Relaxed structures: amorphous Er0.5Zn0.5O0.91N0.23 on GaN

The learned potential PET-MAD made the insulator by melting and quenching. DFT then relaxed each cell, the stacks only partly.

A periodic stack with two interfaces, and hydrogen caps where the channel is cut (Er29Ga120H18N135O59Zn29), relaxed in r2SCAN:
390
Lattice="9.5674 5.5237 0 -9.5674 5.5237 0 0 0 48.1448" pbc="T T T"
Ga -6.375 5.57 0.028
Ga 1.572 2.82 0.075
Ga -1.584 2.774 0.357
N 3.183 1.89 0.646
N -7.955 4.636 0.649
N -4.768 4.618 0.624
N -1.556 4.627 0.645
N 4.832 4.613 0.591
N 1.602 4.68 0.638
N 6.372 7.35 0.565
N -3.208 7.367 0.587
N 0 7.4 0.595
N 3.211 7.398 0.641
N -1.586 10.114 0.602
N -0.001 1.816 0.666
Ga 0.017 1.822 2.636
Ga 3.198 1.849 2.592
Ga -7.971 4.605 2.587
Ga -4.783 4.603 2.574
Ga -1.587 4.633 2.626
Ga 1.596 4.626 2.579
Ga 4.791 4.6 2.555
Ga 6.351 7.345 2.592
Ga -3.193 7.374 2.553
Ga -0.001 7.375 2.557
Ga 3.187 7.369 2.578
Ga -1.597 10.121 2.553
N 0 0 3.237
N -4.784 2.762 3.237
N -1.595 2.762 3.237
N 1.595 2.762 3.237
N 4.784 2.762 3.237
N -6.378 5.524 3.237
N -3.189 5.524 3.237
N 0 5.524 3.237
N 3.189 5.524 3.237
N 6.378 5.524 3.237
N -1.595 8.286 3.237
N 1.595 8.286 3.237
Ga 0 0 5.194
Ga -4.784 2.762 5.194
Ga -1.595 2.762 5.194
Ga 1.595 2.762 5.194
Ga 4.784 2.762 5.194
Ga -6.378 5.524 5.194
Ga -3.189 5.524 5.194
Ga 0 5.524 5.194
Ga 3.189 5.524 5.194
Ga 6.378 5.524 5.194
Ga -1.595 8.286 5.194
Ga 1.595 8.286 5.194
N -3.189 1.841 5.835
N 0 1.841 5.835
N 3.189 1.841 5.835
N -7.973 4.603 5.835
N -4.784 4.603 5.835
N -1.595 4.603 5.835
N 1.595 4.603 5.835
N 4.784 4.603 5.835
N 7.973 4.603 5.835
N -3.189 7.365 5.835
N 0 7.365 5.835
N 3.189 7.365 5.835
Ga -3.189 1.841 7.792
Ga 0 1.841 7.792
Ga 3.189 1.841 7.792
Ga -7.973 4.603 7.792
Ga -4.784 4.603 7.792
Ga -1.595 4.603 7.792
Ga 1.595 4.603 7.792
Ga 4.784 4.603 7.792
Ga 7.973 4.603 7.792
Ga -3.189 7.365 7.792
Ga 0 7.365 7.792
Ga 3.189 7.365 7.792
N 0 0 8.432
N -4.784 2.762 8.432
N -1.595 2.762 8.432
N 1.595 2.762 8.432
N 4.784 2.762 8.432
N -6.378 5.524 8.432
N -3.189 5.524 8.432
N 0 5.524 8.432
N 3.189 5.524 8.432
N 6.378 5.524 8.432
N -1.595 8.286 8.432
N 1.595 8.286 8.432
Ga 0 0 10.389
Ga -4.784 2.762 10.389
Ga -1.595 2.762 10.389
Ga 1.595 2.762 10.389
Ga 4.784 2.762 10.389
Ga -6.378 5.524 10.389
Ga -3.189 5.524 10.389
Ga 0 5.524 10.389
Ga 3.189 5.524 10.389
Ga 6.378 5.524 10.389
Ga -1.595 8.286 10.389
Ga 1.595 8.286 10.389
N -3.189 1.841 11.029
N 0 1.841 11.029
N 3.189 1.841 11.029
N -7.973 4.603 11.029
N -4.784 4.603 11.029
N -1.595 4.603 11.029
N 1.595 4.603 11.029
N 4.784 4.603 11.029
N 7.973 4.603 11.029
N -3.189 7.365 11.029
N 0 7.365 11.029
N 3.189 7.365 11.029
H -3.189 1.841 12.049
H 0 1.841 12.049
H 3.189 1.841 12.049
H -7.973 4.603 12.049
H -1.595 4.603 12.049
H 4.784 4.603 12.049
H -3.189 7.365 12.049
H 0 7.365 12.049
H 3.189 7.365 12.049
H -3.189 1.841 16.009
H 0 1.841 16.009
H 3.189 1.841 16.009
H -7.973 4.603 16.009
H -1.595 4.603 16.009
H 4.784 4.603 16.009
H -3.189 7.365 16.009
H 0 7.365 16.009
H 3.189 7.365 16.009
N -3.189 1.841 17.029
N 0 1.841 17.029
N 3.189 1.841 17.029
N -7.973 4.603 17.029
N -4.784 4.603 17.029
N -1.595 4.603 17.029
N 1.595 4.603 17.029
N 4.784 4.603 17.029
N 7.973 4.603 17.029
N -3.189 7.365 17.029
N 0 7.365 17.029
N 3.189 7.365 17.029
Ga 0 0 17.669
Ga -4.784 2.762 17.669
Ga -1.595 2.762 17.669
Ga 1.595 2.762 17.669
Ga 4.784 2.762 17.669
Ga -6.378 5.524 17.669
Ga -3.189 5.524 17.669
Ga 0 5.524 17.669
Ga 3.189 5.524 17.669
Ga 6.378 5.524 17.669
Ga -1.595 8.286 17.669
Ga 1.595 8.286 17.669
N 0 0 19.626
N -4.784 2.762 19.626
N -1.595 2.762 19.626
N 1.595 2.762 19.626
N 4.784 2.762 19.626
N -6.378 5.524 19.626
N -3.189 5.524 19.626
N 0 5.524 19.626
N 3.189 5.524 19.626
N 6.378 5.524 19.626
N -1.595 8.286 19.626
N 1.595 8.286 19.626
Ga -3.189 1.841 20.266
Ga 0 1.841 20.266
Ga 3.189 1.841 20.266
Ga -7.973 4.603 20.266
Ga -4.784 4.603 20.266
Ga -1.595 4.603 20.266
Ga 1.595 4.603 20.266
Ga 4.784 4.603 20.266
Ga 7.973 4.603 20.266
Ga -3.189 7.365 20.266
Ga 0 7.365 20.266
Ga 3.189 7.365 20.266
N -3.189 1.841 22.223
N 0 1.841 22.223
N 3.189 1.841 22.223
N -7.973 4.603 22.223
N -4.784 4.603 22.223
N -1.595 4.603 22.223
N 1.595 4.603 22.223
N 4.784 4.603 22.223
N 7.973 4.603 22.223
N -3.189 7.365 22.223
N 0 7.365 22.223
N 3.189 7.365 22.223
Ga 0 0 22.863
Ga -4.784 2.762 22.863
Ga -1.595 2.762 22.863
Ga 1.595 2.762 22.863
Ga 4.784 2.762 22.863
Ga -6.378 5.524 22.863
Ga -3.189 5.524 22.863
Ga 0 5.524 22.863
Ga 3.189 5.524 22.863
Ga 6.378 5.524 22.863
Ga -1.595 8.286 22.863
Ga 1.595 8.286 22.863
N 0 0 24.82
N -4.784 2.762 24.82
N -1.595 2.762 24.82
N 1.595 2.762 24.82
N 4.784 2.762 24.82
N -6.378 5.524 24.82
N -3.189 5.524 24.82
N 0 5.524 24.82
N 3.189 5.524 24.82
N 6.378 5.524 24.82
N -1.595 8.286 24.82
N 1.595 8.286 24.82
Ga -0.001 1.826 25.494
Ga 3.192 1.842 25.477
Ga -7.982 4.616 25.481
Ga -4.78 4.604 25.5
Ga -1.607 4.608 25.471
Ga 1.596 4.597 25.462
Ga 4.786 4.595 25.471
Ga -3.191 7.364 25.505
Ga -0.007 7.363 25.461
Ga 3.193 7.365 25.451
Ga 6.37 7.366 25.478
Ga -1.581 10.123 25.504
N 3.18 1.835 27.436
N -7.996 4.622 27.436
N -1.624 4.606 27.425
N 1.601 4.567 27.416
N 4.783 4.58 27.429
N -0.002 7.329 27.403
N 3.179 7.345 27.384
N 6.352 7.355 27.444
N -0.015 1.802 27.463
N -4.792 4.595 27.458
N -3.212 7.366 27.459
N -1.569 10.105 27.463
Ga -1.602 2.765 28.008
Ga -0.002 5.48 28.002
Ga 3.191 5.516 28.026
Ga 6.39 5.485 28.029
Ga 1.59 8.285 27.961
Ga 1.579 2.727 28.071
Ga 4.758 2.75 28.115
Ga -6.394 5.52 28.061
Ga -1.587 8.247 28.148
Ga 4.721 8.271 28.131
Ga -3.205 5.541 28.202
Ga -0.005 11.014 28.272
O 1.605 8.291 29.811
O 1.553 2.696 29.945
O -1.638 2.773 29.906
O 0.05 5.343 29.889
O 3.198 5.502 29.885
O 6.393 5.512 29.914
O -6.417 5.551 29.949
O 4.643 2.774 30.016
N -1.524 8.154 30.035
N -3.236 5.558 30.116
N 4.628 8.206 30.074
N 0.035 10.991 30.246
Zn 6.291 7.387 30.33
Zn -4.787 4.53 30.54
Zn 0.088 7.273 30.508
Zn 1.684 4.525 30.697
Zn -3.203 7.439 30.718
Zn -0.102 1.77 30.805
Zn 3.036 7.323 30.773
Zn -1.534 9.944 30.833
Zn 1.651 9.999 30.827
Er -1.565 4.613 31.195
Er 4.839 4.657 31.284
Er -6.481 7.263 31.331
O 1.321 6.626 32.016
O 6.625 3.848 32.18
O 2.919 3.856 32.229
O -0.292 3.014 32.319
O -6.747 3.919 32.428
O 4.263 6.292 32.695
O -4.859 7.008 32.719
O -3.264 3.855 32.866
Zn -0.231 7.373 33.101
N -1.262 5.755 33.351
Er 4.47 8.241 33.478
Er 2.402 5.614 33.557
O -7.598 6.571 33.572
Zn -1.554 3.651 33.822
O -0.371 9.085 33.839
Zn 0.762 2.503 33.894
Er -3.505 5.858 33.894
Zn -2.544 9.229 34.015
Er 1.592 9.86 34.181
Er 3.613 2.141 34.59
O 2.075 3.824 34.885
N 2.696 7.859 34.898
Zn -1.608 1.078 35.112
O -3.621 7.802 35.132
Zn -0.774 5.892 35.209
N -0.748 2.682 35.342
N 6.836 5.182 35.316
O -5.218 5.41 35.316
O -4.094 2.511 35.561
O -2.515 5.289 36.024
Zn 5.429 6.119 36.339
Er -5.867 3.653 36.522
Zn 2.423 6.67 36.451
O -7.795 4.763 36.611
N 0.56 5.972 36.583
Er 0.778 3.79 36.734
Zn -1.858 9.832 36.664
N 3.544 2.109 36.933
Er -2.518 3.269 36.948
Er -3.981 6.631 36.936
Zn -7.447 6.495 37.346
Zn 3.703 3.902 37.521
Zn -0.305 7.377 37.462
N 3.924 5.784 37.571
O 6.749 6.844 38.059
N -1.026 9.035 38.055
O -4.332 3.81 38.184
O -0.87 3.751 38.345
O 2.593 8.121 38.345
O 1.93 3.908 38.547
Er 1.042 9.616 38.73
O 0.691 0.795 38.776
Zn -1.449 5.41 39.042
N -3.091 6.495 39.133
Er 4.806 7.286 39.117
Er 1.786 5.909 39.387
O -0.132 6.81 39.499
Er 8.052 6.172 39.636
Zn -2.05 8.112 39.557
Zn -4.07 4.964 39.794
Er 1.243 2.579 40.108
O 3.263 6.743 40.741
O 6.253 6.759 40.785
O -1.948 9.718 40.772
O 1.07 9.569 40.971
O -0.621 1.989 41.137
O 1.508 4.491 41.226
O -6.914 6.948 41.267
N -4.649 4.227 41.486
Er 2.961 8.596 41.852
Zn 6.313 5.127 41.955
Er -2.602 2.951 42.114
Zn -0.631 8.969 42.072
Er -5.005 6.365 42.205
Er 3.188 5.347 42.532
Er -8.358 5.774 42.545
Zn 0.479 3.774 42.88
O -1.307 4.392 43.189
N 5.125 4.641 43.32
O 3.485 7.32 43.535
O -0.828 10.567 43.526
O -1.022 7.801 43.556
O 1.668 9.359 43.565
O -6.374 5.927 43.72
O 0.661 1.904 43.836
O -2.891 1.911 43.885
O -3.68 6.872 43.926
O 2.101 4.198 43.984
Er -1.62 5.982 44.635
Er -1.11 1.14 44.824
Er -3.311 8.921 44.784
Er 2.543 2.221 44.967
Er 4.957 6.528 44.984
Er 0.019 9.063 45.049
Er -6.361 3.881 45.094
Zn -4.534 6.294 45.626
Zn 1.637 4.948 45.704
O 6.534 5.441 46.112
O 4.655 2.697 46.161
O -0.048 5.669 46.19
O -1.691 8.221 46.191
O 4.723 8.313 46.225
O -3.008 5.396 46.288
O 3.351 5.587 46.294
O -6.284 5.724 46.319
O 1.703 8.545 46.308
O -0.049 10.974 46.263
O 1.306 2.986 46.443
Ga 6.429 5.481 47.989
Ga -1.613 8.275 48.045
Ga -4.797 2.797 48.06
Ga 4.76 2.786 48.063
Ga -3.162 5.509 48.11
Ga 0.01 5.579 48.05
Ga 3.242 5.567 48.117
Ga 1.624 8.314 48.127
Ga 0.016 11.018 48.09
